Relaxed structures from a DFT study of interstitial H near the interface of amorphous HfO2 on amorphous InGaZnO4

They can include metastable forms and reference structures, such as a clean host or a free molecule. Learned potentials proposed many of the starting structures, and made any amorphous part.

A periodic cell (Ga20HHf40In20O160Zn20, net moment 1 μB), relaxed in r2SCAN:
261
Lattice="11 0 0 0 11 0 0 0 26.3517" pbc="T T T"
O 7.838 0.992 0.05
O 6.04 8.345 0.096
In 1.763 9.286 0.209
O 4.509 5.551 0.333
O 5.154 0.043 0.451
Ga 0.908 4.307 0.728
O 3.436 8.159 0.667
In 9.456 2.177 0.862
Zn 5.232 1.99 0.997
O 10.429 5.593 0.963
O 0.299 7.943 1.123
O 7.601 9.735 1.534
Zn 7.013 7.537 1.618
O 7.17 5.43 1.715
In 4.799 9.528 1.808
In 9.694 9.599 1.845
O 0.75 10.275 1.822
In 1.874 1.028 1.885
O 1.915 5.389 1.946
O 0.829 2.875 2.03
In 3.779 6.436 2.019
Zn 7.248 0.569 2.065
O 3.665 2.111 2.205
O 6.637 2.423 2.323
Ga 8.972 5.498 2.276
O 8.837 7.46 2.287
Ga 0.614 6.673 2.41
O 9.258 0.818 2.6
O 9.217 3.637 2.648
O 5.327 7.711 2.774
O 3.152 10.381 2.845
Zn 2.938 3.7 2.969
Zn 6.182 4.198 2.956
O 1.9 7.794 3.247
O 5.81 10.841 3.374
O 4.472 4.908 3.461
Ga 1.497 9.685 3.627
Zn 4.181 0.873 3.735
O 10.46 5.914 3.666
In 0.078 3.826 3.819
Zn 8.097 2.459 3.851
O 10.367 9.323 3.918
H 2.427 7.402 4.02
O 1.191 0.633 4.091
O 7.655 6.03 4.505
In 9.128 7.628 4.518
In 10.149 0.419 4.608
O 1.967 4.034 4.609
In 5.736 7.257 4.763
Ga 6.808 10.417 4.836
O 7.288 8.693 4.947
O 6.7 3.34 4.984
O 3.493 6.905 4.994
O 8.12 0.746 5.198
O 10.171 2.638 5.224
O 3.689 1.709 5.387
O 2.004 9.427 5.472
In 3.601 4.859 5.586
Ga 7.229 4.865 5.864
In 1.973 0.647 6.122
Zn 5.362 2.218 6.065
O 5.944 0.126 6.318
O 5.592 5.694 6.27
Ga 2.978 8.088 6.301
O 9.906 7.553 6.477
O 10.918 10.791 6.507
O 4.774 8.496 6.715
Zn 0.341 8.85 6.817
Ga 10.603 3.093 6.969
Ga 7.697 1.025 7.083
O 0.037 4.812 7.439
O 8.286 4.938 7.376
O 1.798 7.499 7.549
Ga 4.868 10.184 7.482
O 0.966 1.959 7.636
O 3.247 4.545 7.609
Ga 9.714 6.139 7.6
O 6.422 2.3 7.682
O 3.107 10.691 7.704
O 9.15 2.21 7.775
Zn 5.567 6.981 7.755
O 8.424 10.626 8.045
Zn 1.694 5.637 8.153
In 10.352 0.442 8.469
O 7.208 7.289 8.7
In 7.757 3.513 8.921
O 0.547 9.592 8.859
O 5.73 10.446 9.054
Zn 1.99 2.303 9.195
Ga 4.17 4.558 9.292
O 4.497 6.473 9.27
O 10.239 6.703 9.34
In 7.547 9.223 9.268
Ga 2.343 10.009 9.277
Zn 5.468 1.422 9.445
O 3.904 2.691 9.563
O 6.063 4.502 10.031
O 3.625 8.927 10.013
O 2.393 5.409 10.145
Ga 10.873 8.362 10.084
O 2.133 0.486 10.303
O 7.143 1.992 10.267
O 10.047 0.974 10.443
O 8.997 3.993 10.58
In 6.319 6.615 10.571
Ga 3.138 7.164 10.553
O 9.249 9.062 10.62
Ga 9.617 5.711 10.788
O 1.314 2.77 10.98
O 1.375 7.924 11.078
O 6.465 8.789 11.098
Ga 4.899 9.861 11.112
O 5.058 0.686 11.328
In 8.241 0.644 11.353
Zn 0.616 0.62 11.568
In 3.376 1.841 11.59
O 8.169 6.449 11.637
Zn 6.734 3.346 11.707
Ga 1.694 4.422 11.671
O 10.979 5.221 11.919
O 4.532 6.758 11.897
O 3.488 3.916 12.159
In 9.838 3.218 12.419
In 8.562 8.452 12.566
O 0.266 9.956 12.571
O 4.205 9.418 12.785
O 7.9 2.165 12.886
Ga 4.456 5.231 12.891
Ga 1.038 8.329 12.967
O 8.057 10.507 13.042
O 10.755 1.562 13.216
O 6.183 4.535 13.158
O 2.628 1.009 13.339
O 1.994 6.688 13.443
O 10.373 7.49 13.377
Zn 5.494 8.242 13.467
O 1.171 3.924 13.604
Zn 7.757 5.795 13.721
O 7.195 7.624 13.856
Zn 10.242 10.72 13.949
O 9.371 4.588 13.988
Hf 0.2 5.723 14.129
Zn 3.261 10.316 14.157
Hf 1.409 2.122 14.461
Hf 7.41 0.963 14.622
O 4.244 5.503 14.723
O 1.835 8.849 14.742
O 5.644 2.247 15.052
Hf 2.976 7.122 15.259
O 4.694 8.204 15.31
Hf 5.667 4.225 15.383
O 8.955 10.869 15.401
O 0.659 0.307 15.527
O 8.42 2.346 15.725
O 7.331 5.206 15.702
O 6.079 10.82 15.717
O 2.866 2.606 15.844
O 1.633 5.649 15.826
O 0.076 2.782 15.935
O 10.184 6.007 15.919
O 3.344 10.718 16.063
Hf 9.188 4.251 16.193
Hf 4.513 1.254 16.508
Hf 9.993 1.141 16.577
Hf 1.3 9.724 16.705
Hf 5.83 9.024 16.754
O 7.513 8.045 16.916
O 2.398 7.837 17.134
O 10.802 8.248 17.128
O 5.365 4.239 17.316
Hf 0.599 6.399 17.444
Hf 1.761 3.335 17.475
O 10.885 4.326 17.649
O 10.468 10.588 17.834
O 5.087 7.379 17.887
O 5.843 1.438 18.025
O 8.309 4.588 17.966
Hf 6.754 6.087 18.109
Hf 9.039 8.74 18.128
O 9.329 1.97 18.311
O 3.462 2.25 18.257
O 2.245 10.24 18.347
O 2.119 5.122 18.547
O 5.102 9.889 18.519
O 7.959 10.388 18.569
O 1.018 1.962 18.659
Hf 3.543 8.469 18.988
Hf 5.218 3.189 19.125
O 8.125 7.152 19.17
Hf 9.83 3.774 19.303
O 10.596 6.092 19.321
Hf 9.655 0.416 19.644
Hf 6.304 0.222 19.736
Hf 2.544 0.818 19.665
O 5.842 5.266 19.665
O 1.664 7.74 19.679
O 9.981 8.868 19.976
O 6.837 2.465 20.147
O 4.548 1.235 20.362
Hf 1.4 5.736 20.37
O 8.64 4.763 20.548
O 0.494 0.145 20.608
O 4.268 7.565 20.635
O 2.979 9.891 20.609
O 0.437 4.004 20.722
O 9.662 2.201 20.786
O 4.154 3.801 20.751
O 8.103 0.146 20.93
Hf 9.274 6.684 20.889
Hf 0.797 9.091 21.033
O 2.262 1.964 21.375
O 5.978 9.893 21.439
Hf 4.702 5.682 21.544
Hf 7.552 3.485 21.717
O 0.178 6.991 21.753
O 7.901 7.805 21.833
Hf 0.375 2.219 21.869
O 2.568 5.901 21.98
O 6.543 5.168 22.246
Hf 4.174 9.19 22.228
Hf 4.126 2.29 22.278
Hf 7.892 9.75 22.39
O 2.081 8.649 22.604
O 10.067 9.521 22.567
O 4.01 0.186 22.824
O 6.16 2.365 22.849
O 9.005 5.639 22.865
O 5.088 7.357 23.067
O 4.176 4.245 23.156
O 8.681 2.9 23.301
O 0.603 0.784 23.445
Hf 1.542 6.917 23.445
O 0.386 3.369 23.526
Hf 7.307 6.677 23.534
O 8.508 0.077 24.011
O 7.279 8.703 24.12
O 3.261 2.106 24.272
Hf 9.676 4.413 24.381
Hf 10.392 10.391 24.366
O 6.112 0.245 24.542
O 3.961 9.225 24.509
Hf 7.274 1.962 24.583
O 0.123 5.99 24.637
O 2.977 6.278 24.698
Hf 4.117 0.211 24.845
O 5.962 5.798 24.816
O 0.608 8.603 24.882
Hf 1.174 2.04 24.995
Hf 3.997 4.24 25.108
Hf 4.627 7.359 25.223
O 8.541 6.277 25.275
O 5.567 2.969 25.678
O 8.23 3.555 25.678
Hf 7.253 9.975 25.782
O 10.761 0.808 25.909
O 10.745 3.342 25.949
Hf 10.182 7.258 25.893
O 9.306 9.221 25.927
O 2.265 3.636 25.998
O 2.368 0.354 26.089
Zn 6.824 4.819 26.266

A periodic cell (Ga20HHf40In20O160Zn20, charge -1), relaxed in r2SCAN:
261
Lattice="11 0 0 0 11 0 0 0 26.3517" pbc="T T T"
O 7.91 1.022 0.044
O 6.056 8.371 0.077
In 1.752 9.301 0.206
O 4.45 5.629 0.304
O 5.159 0.095 0.459
O 3.456 8.218 0.608
Ga 0.881 4.258 0.72
In 9.581 2.1 0.916
O 10.405 5.534 0.88
Zn 5.211 2.022 1.046
O 0.335 7.878 1.112
O 7.618 9.756 1.507
Zn 7.003 7.5 1.581
O 7.198 5.427 1.669
In 9.703 9.543 1.849
In 4.846 9.556 1.788
O 0.762 10.228 1.834
O 0.687 2.732 1.931
In 1.898 0.994 1.969
O 1.884 5.273 1.971
In 3.69 6.53 1.99
Zn 7.273 0.589 2.068
Ga 9.005 5.471 2.22
O 8.839 7.444 2.225
O 3.662 2.13 2.31
O 6.642 2.424 2.34
Ga 0.7 6.676 2.462
O 9.282 0.756 2.613
O 9.232 3.613 2.626
O 5.32 7.749 2.753
O 3.177 10.344 2.834
Zn 6.23 4.208 2.961
Zn 3.112 3.807 3.073
O 2.062 7.672 3.227
O 4.581 5.104 3.362
O 5.852 10.824 3.365
O 10.469 5.892 3.619
Ga 1.579 9.524 3.606
Zn 4.21 0.815 3.783
In 0.112 3.776 3.764
Zn 8.158 2.446 3.889
O 10.371 9.231 3.91
O 1.2 0.53 4.1
H 2.731 6.894 4.448
O 7.691 5.941 4.453
In 9.121 7.563 4.487
In 10.165 0.338 4.592
O 1.963 3.927 4.613
In 5.737 7.096 4.657
Ga 6.825 10.331 4.825
O 7.269 8.59 4.878
O 6.796 3.312 4.992
O 8.149 0.665 5.181
O 10.177 2.603 5.188
O 3.338 6.663 5.221
O 1.932 9.296 5.486
O 3.794 1.22 5.568
In 3.644 4.491 5.834
Ga 7.229 4.849 5.872
In 1.926 0.522 6.141
Zn 5.214 2.451 6.096
O 5.657 5.782 6.29
Ga 2.909 8.035 6.414
O 6.077 10.954 6.38
O 9.859 7.514 6.478
O 10.879 10.748 6.525
O 4.69 8.471 6.715
Zn 0.275 8.818 6.838
Ga 10.586 3.073 6.934
Ga 7.643 0.968 7.044
O 8.235 4.932 7.42
Ga 4.805 10.191 7.435
O 10.976 4.791 7.464
O 0.933 1.931 7.642
Ga 9.66 6.121 7.619
O 6.386 2.239 7.68
O 9.123 2.199 7.736
O 1.716 7.537 7.691
O 3.025 10.569 7.737
Zn 5.552 7.02 7.767
O 3.031 4.519 7.853
O 8.409 10.657 8.126
Zn 1.571 5.687 8.272
In 10.332 0.474 8.484
O 7.199 7.299 8.726
In 7.726 3.459 8.902
O 0.477 9.626 8.908
Zn 2.007 2.383 9.149
O 5.637 10.409 9.059
O 4.485 6.482 9.305
In 7.487 9.24 9.27
Ga 2.287 9.976 9.33
Zn 5.455 1.391 9.427
Ga 4.121 4.57 9.396
O 10.219 6.698 9.357
O 3.917 2.673 9.607
O 6.036 4.493 10.074
Ga 10.817 8.379 10.106
O 3.58 8.917 10.081
O 2.117 0.489 10.312
O 7.121 1.97 10.271
O 2.386 5.453 10.29
O 10.023 1.023 10.466
O 8.942 3.995 10.576
In 6.304 6.613 10.576
Ga 3.122 7.179 10.624
O 9.195 9.078 10.641
Ga 9.582 5.703 10.797
O 1.319 2.792 10.961
O 1.319 7.948 11.096
O 6.443 8.792 11.117
Ga 4.878 9.866 11.117
In 8.225 0.638 11.356
O 5.068 0.68 11.355
Zn 0.604 0.651 11.563
In 3.366 1.82 11.578
Zn 6.713 3.348 11.699
Ga 1.684 4.411 11.735
O 8.147 6.452 11.655
O 10.931 5.196 11.938
O 4.543 6.76 11.949
O 3.498 3.883 12.198
In 9.799 3.222 12.413
In 8.522 8.461 12.576
O 0.233 9.98 12.569
O 4.183 9.419 12.795
O 7.88 2.17 12.887
Ga 4.459 5.211 12.907
Ga 1.003 8.352 12.974
O 8.018 10.516 13.046
O 10.745 1.59 13.221
O 6.187 4.529 13.183
O 2.608 1.014 13.338
O 1.964 6.701 13.439
O 10.342 7.503 13.385
Zn 5.465 8.222 13.46
O 1.173 3.944 13.62
Zn 7.741 5.803 13.738
O 7.174 7.63 13.879
Zn 10.229 10.743 13.949
O 9.35 4.589 14.001
Hf 0.171 5.738 14.132
Zn 3.251 10.327 14.159
Hf 1.403 2.13 14.464
Hf 7.389 0.97 14.62
O 4.229 5.503 14.737
O 1.814 8.861 14.737
O 5.63 2.25 15.061
Hf 2.957 7.13 15.249
O 4.677 8.208 15.312
Hf 5.656 4.229 15.395
O 8.94 10.876 15.393
O 0.651 0.32 15.519
O 8.403 2.353 15.721
O 7.316 5.221 15.725
O 6.065 10.823 15.718
O 2.859 2.611 15.849
O 1.616 5.661 15.819
O 0.062 2.79 15.932
O 10.166 6.015 15.926
O 3.327 10.73 16.062
Hf 9.181 4.252 16.197
Hf 4.508 1.256 16.52
Hf 9.98 1.146 16.568
Hf 5.828 9.021 16.747
Hf 1.294 9.738 16.705
O 7.511 8.043 16.909
O 2.392 7.847 17.125
O 10.797 8.255 17.119
O 5.354 4.24 17.324
Hf 0.595 6.41 17.444
Hf 1.76 3.341 17.48
O 10.885 4.332 17.647
O 10.475 10.595 17.814
O 5.089 7.383 17.885
O 5.85 1.448 18.025
O 8.305 4.578 17.966
Hf 6.755 6.086 18.102
Hf 9.035 8.742 18.121
O 9.322 1.961 18.303
O 3.463 2.253 18.26
O 2.241 10.25 18.346
O 2.119 5.131 18.54
O 5.101 9.9 18.504
O 7.957 10.39 18.552
O 1.015 1.975 18.665
Hf 3.545 8.479 18.988
Hf 5.226 3.193 19.137
O 8.128 7.154 19.165
Hf 9.836 3.754 19.296
O 10.595 6.11 19.31
Hf 9.673 0.401 19.64
Hf 6.315 0.228 19.733
Hf 2.553 0.823 19.672
O 5.844 5.273 19.661
O 1.664 7.75 19.669
O 9.981 8.921 19.953
O 6.845 2.472 20.159
O 4.56 1.244 20.359
Hf 1.399 5.745 20.364
O 8.638 4.748 20.523
O 0.517 0.147 20.599
O 4.27 7.572 20.625
O 2.998 9.903 20.6
O 0.434 4.015 20.714
O 9.688 2.187 20.767
O 4.16 3.808 20.755
O 8.114 0.148 20.919
Hf 9.27 6.657 20.885
Hf 0.795 9.1 21.026
O 2.274 1.973 21.376
O 5.994 9.893 21.425
Hf 4.702 5.694 21.547
Hf 7.564 3.493 21.732
O 0.171 6.997 21.735
O 7.923 7.8 21.828
Hf 0.386 2.223 21.873
O 2.569 5.913 21.965
O 6.541 5.172 22.241
Hf 4.186 9.206 22.229
Hf 4.14 2.301 22.288
Hf 7.911 9.745 22.38
O 10.087 9.518 22.542
O 2.085 8.663 22.587
O 4.044 0.204 22.819
O 8.992 5.599 22.832
O 6.174 2.391 22.868
O 5.099 7.363 23.049
O 4.173 4.257 23.162
O 8.731 2.855 23.267
O 0.616 0.776 23.432
Hf 1.538 6.932 23.436
O 0.425 3.369 23.512
Hf 7.31 6.679 23.533
O 8.529 0.06 24.007
O 7.282 8.714 24.102
O 3.274 2.102 24.269
Hf 9.689 4.4 24.362
Hf 10.413 10.371 24.358
O 3.987 9.246 24.473
O 6.138 0.267 24.562
Hf 7.316 1.974 24.589
O 0.123 5.984 24.601
O 2.975 6.306 24.664
O 5.958 5.814 24.816
Hf 4.141 0.224 24.855
O 0.625 8.589 24.869
Hf 1.2 2.012 24.994
Hf 3.987 4.271 25.119
O 8.546 6.313 25.228
Hf 4.63 7.379 25.216
O 8.204 3.607 25.589
O 5.55 3.008 25.721
Hf 7.297 9.987 25.773
O 10.809 0.741 25.898
O 10.73 3.285 25.898
Hf 10.196 7.23 25.891
O 9.331 9.206 25.916
O 2.255 3.638 25.983
O 2.398 0.362 26.099
Zn 6.796 4.794 26.253

A periodic cell (Ga20HHf40In20O160Zn20, charge -1), relaxed in r2SCAN:
261
Lattice="11 0 0 0 11 0 0 0 26.3517" pbc="T T T"
O 7.86 1.016 0.047
O 6.035 8.354 0.091
In 1.74 9.282 0.202
O 4.455 5.593 0.344
O 5.149 0.061 0.446
O 3.441 8.2 0.632
Ga 0.847 4.294 0.7
In 9.515 2.137 0.896
O 10.353 5.543 0.88
Zn 5.205 2.001 1.007
O 0.305 7.882 1.111
O 7.581 9.754 1.524
Zn 6.984 7.524 1.614
O 7.155 5.436 1.707
In 4.812 9.55 1.81
In 9.68 9.57 1.85
O 0.748 10.231 1.819
In 1.848 1.003 1.921
O 1.865 5.332 1.924
O 0.705 2.805 1.962
In 3.697 6.508 2.024
Zn 7.251 0.593 2.061
O 3.625 2.126 2.203
Ga 8.974 5.494 2.234
O 6.603 2.432 2.335
O 8.817 7.462 2.255
Ga 0.679 6.705 2.472
O 9.264 0.771 2.597
O 9.187 3.63 2.647
O 5.303 7.731 2.794
O 3.162 10.38 2.848
Zn 2.949 3.755 2.921
Zn 6.157 4.219 2.954
O 2.031 7.719 3.232
O 5.807 10.864 3.369
O 4.455 4.971 3.453
O 10.452 5.91 3.623
Ga 1.548 9.577 3.611
Zn 4.172 0.893 3.74
In 0.064 3.805 3.788
Zn 8.08 2.474 3.872
O 10.39 9.272 3.909
O 1.194 0.585 4.08
H 2.733 7.122 4.338
O 7.657 6.031 4.51
In 9.14 7.608 4.509
In 10.157 0.385 4.594
O 1.953 4.02 4.564
In 5.776 7.262 4.757
Ga 6.813 10.428 4.822
O 7.316 8.71 4.931
O 6.68 3.35 4.986
O 3.378 6.834 5.109
O 8.124 0.756 5.188
O 10.178 2.62 5.212
O 3.669 1.712 5.401
O 1.98 9.388 5.484
In 3.626 4.705 5.603
Ga 7.216 4.869 5.87
In 1.958 0.623 6.113
Zn 5.349 2.225 6.078
O 5.569 5.713 6.248
O 5.942 0.125 6.307
Ga 2.949 8.111 6.396
O 9.908 7.538 6.478
O 10.903 10.787 6.51
O 4.771 8.48 6.687
Zn 0.309 8.854 6.827
Ga 10.609 3.085 6.953
Ga 7.704 1.027 7.074
O 0.033 4.805 7.437
O 8.266 4.944 7.385
Ga 4.874 10.175 7.466
O 0.963 1.948 7.642
O 3.228 4.531 7.639
Ga 9.707 6.129 7.604
O 6.421 2.288 7.689
O 1.787 7.522 7.651
O 3.096 10.634 7.687
O 9.15 2.216 7.772
Zn 5.565 6.971 7.754
O 8.423 10.631 8.049
Zn 1.684 5.631 8.162
In 10.347 0.455 8.482
O 7.202 7.29 8.704
In 7.751 3.511 8.922
O 0.528 9.608 8.876
O 5.72 10.43 9.049
Zn 1.996 2.298 9.193
Ga 4.165 4.549 9.309
O 4.492 6.471 9.271
O 10.236 6.693 9.346
In 7.548 9.223 9.272
Ga 2.335 9.992 9.279
Zn 5.47 1.406 9.437
O 3.908 2.675 9.575
O 6.052 4.5 10.048
O 3.62 8.919 10.027
Ga 10.87 8.353 10.083
O 2.398 5.396 10.169
O 2.141 0.475 10.304
O 7.133 1.995 10.272
O 10.028 0.987 10.465
O 8.992 3.987 10.583
In 6.315 6.612 10.571
Ga 3.131 7.156 10.555
O 9.247 9.051 10.632
Ga 9.616 5.702 10.794
O 1.315 2.753 10.987
O 1.369 7.916 11.084
O 6.466 8.782 11.111
Ga 4.896 9.849 11.118
In 8.207 0.618 11.347
O 5.075 0.67 11.337
Zn 0.611 0.619 11.561
In 3.385 1.821 11.591
O 8.166 6.435 11.646
Zn 6.717 3.334 11.71
Ga 1.696 4.404 11.681
O 10.979 5.207 11.925
O 4.53 6.751 11.906
O 3.492 3.895 12.172
In 9.823 3.193 12.406
In 8.553 8.439 12.569
O 0.281 9.962 12.581
O 4.201 9.409 12.793
O 7.886 2.147 12.892
Ga 4.454 5.22 12.891
Ga 1.035 8.328 12.968
O 8.077 10.498 13.061
O 10.756 1.562 13.232
O 6.178 4.522 13.168
O 2.64 1.005 13.349
O 10.372 7.485 13.379
O 1.99 6.688 13.451
Zn 5.487 8.222 13.465
O 1.184 3.922 13.611
Zn 7.755 5.782 13.711
O 7.189 7.611 13.864
Zn 10.219 10.718 13.935
O 9.371 4.573 13.985
Hf 0.197 5.714 14.123
Zn 3.259 10.309 14.163
Hf 1.411 2.117 14.458
Hf 7.412 0.959 14.628
O 4.239 5.499 14.726
O 1.831 8.845 14.751
O 5.645 2.243 15.061
Hf 2.969 7.115 15.263
O 4.687 8.198 15.313
Hf 5.662 4.222 15.384
O 8.957 10.868 15.414
O 0.665 0.308 15.536
O 8.425 2.344 15.725
O 7.327 5.201 15.696
O 6.077 10.817 15.72
O 2.869 2.603 15.848
O 1.629 5.639 15.831
O 0.085 2.785 15.937
O 10.18 6.005 15.913
O 3.348 10.711 16.07
Hf 9.182 4.251 16.187
Hf 4.509 1.253 16.513
Hf 10 1.142 16.578
Hf 1.292 9.721 16.705
Hf 5.819 9.024 16.754
O 7.503 8.045 16.914
O 2.389 7.832 17.138
O 10.791 8.246 17.125
O 5.364 4.244 17.321
Hf 0.588 6.398 17.441
Hf 1.754 3.336 17.47
O 10.875 4.326 17.648
O 10.461 10.585 17.835
O 5.077 7.38 17.89
O 5.838 1.442 18.029
O 8.299 4.588 17.958
Hf 6.74 6.085 18.111
Hf 9.028 8.741 18.126
O 9.319 1.965 18.308
O 3.456 2.255 18.261
O 2.237 10.241 18.347
O 2.107 5.125 18.547
O 5.093 9.891 18.52
O 1.011 1.958 18.648
O 7.947 10.387 18.569
Hf 3.53 8.473 18.991
Hf 5.211 3.192 19.132
O 8.11 7.155 19.17
Hf 9.816 3.768 19.297
O 10.582 6.1 19.314
Hf 9.646 0.411 19.644
Hf 6.295 0.223 19.739
Hf 2.537 0.82 19.666
O 5.828 5.271 19.668
O 1.651 7.746 19.68
O 9.966 8.88 19.97
O 6.83 2.472 20.154
O 4.542 1.239 20.362
Hf 1.384 5.741 20.367
O 8.619 4.76 20.529
O 0.488 0.144 20.601
O 4.254 7.567 20.633
O 2.974 9.897 20.607
O 0.422 4.007 20.711
O 9.657 2.199 20.779
O 4.144 3.803 20.756
O 8.093 0.148 20.931
Hf 9.257 6.674 20.887
Hf 0.779 9.095 21.033
O 2.253 1.967 21.372
O 5.971 9.892 21.435
Hf 4.683 5.687 21.551
Hf 7.548 3.491 21.727
O 0.159 6.991 21.747
O 7.897 7.803 21.835
Hf 0.365 2.222 21.869
O 2.551 5.905 21.975
O 6.523 5.167 22.247
Hf 4.165 9.196 22.23
Hf 4.118 2.297 22.286
Hf 7.887 9.748 22.391
O 2.067 8.654 22.598
O 10.061 9.519 22.555
O 4.01 0.196 22.82
O 8.975 5.611 22.842
O 6.151 2.383 22.855
O 5.078 7.354 23.058
O 4.154 4.253 23.165
O 8.689 2.873 23.289
O 0.589 0.779 23.434
Hf 1.521 6.923 23.444
O 0.391 3.37 23.51
Hf 7.282 6.678 23.533
O 8.502 0.063 24.015
O 7.252 8.711 24.112
O 3.252 2.103 24.27
Hf 9.658 4.409 24.373
Hf 10.385 10.379 24.367
O 6.11 0.264 24.549
O 3.966 9.234 24.484
Hf 7.272 1.979 24.592
O 0.102 5.984 24.616
O 2.958 6.296 24.687
Hf 4.112 0.216 24.848
O 5.931 5.804 24.824
O 0.595 8.59 24.873
Hf 1.173 2.021 24.989
Hf 3.97 4.265 25.121
O 8.514 6.302 25.237
Hf 4.612 7.373 25.23
O 8.192 3.593 25.635
O 5.541 2.993 25.693
Hf 7.253 9.986 25.78
O 10.776 0.765 25.905
O 10.712 3.296 25.902
Hf 10.163 7.239 25.892
O 9.298 9.213 25.927
O 2.229 3.647 25.98
O 2.367 0.35 26.082
Zn 6.79 4.815 26.269
